Relaxed point defects in Sr2PdIn6 (P-3m1)

Each is one defect in a periodic cell, named by the atoms that it adds and removes. Nearby atoms may have rearranged, and its site needn't be the most stable one. Unless it was free, the lattice is the bulk crystal's, which may come from another functional.

One Sr vacancy (In36Pd6Sr11), relaxed in r2SCAN:
53
Lattice="0 0 12.6742 0 -11.382 12.6742 9.8571 -5.691 -12.6742" pbc="T T T"
In 8.171 -6.645 -8.343
In 8.27 -10.438 -4.318
In 6.576 -9.424 -2.02
In 4.979 -6.674 -2.02
In 8.159 -6.666 -2.02
In 3.281 -3.733 -2.02
In 8.274 -12.365 -1.815
Sr 6.542 -3.811 -0.982
Pd 3.421 -5.613 -0.002
Sr 6.571 -7.588 0.993
Sr 3.286 -1.897 0.993
In 8.279 -15.993 1.925
In 6.718 -13.288 1.925
In 8.295 -10.556 1.925
In 5.024 -4.687 2.043
In 4.902 -12.365 4.332
In 8.264 -12.359 4.346
In 6.588 -9.445 4.332
In 4.955 -6.674 4.332
In 3.269 -3.754 4.332
Sr 6.574 -15.175 5.352
Sr 3.283 -9.484 5.352
Sr 0 -3.797 5.352
Pd 6.581 -11.388 6.346
Pd 3.276 -5.697 6.346
Sr 6.571 -7.588 7.332
Sr 3.286 -1.897 7.332
In 4.877 -10.404 8.309
In 4.98 -4.713 8.309
In 0 -1.956 8.309
In 8.19 -16.074 8.356
In 6.603 -13.325 8.356
In 1.667 -10.383 8.356
In 3.254 -7.634 8.356
In 1.587 -4.747 8.356
In 1.698 -12.357 10.654
In 4.878 -12.365 10.654
In 0 -9.416 10.859
In 1.583 -6.674 10.859
Sr 3.315 -9.502 11.692
Sr 0 -3.76 11.692
Pd 6.436 -11.304 12.673
Pd 0 -0.156 12.673
In 1.578 -10.302 14.599
In 3.139 -7.597 14.599
In 1.562 -4.865 14.599
In 4.833 -10.378 14.717
In 0 -2.008 14.717
In 1.686 -12.336 17.006
In 0 -9.428 17.02
In 1.593 -6.668 17.02
Pd 0 -11.371 19.02
Sr 0 -7.588 19.969
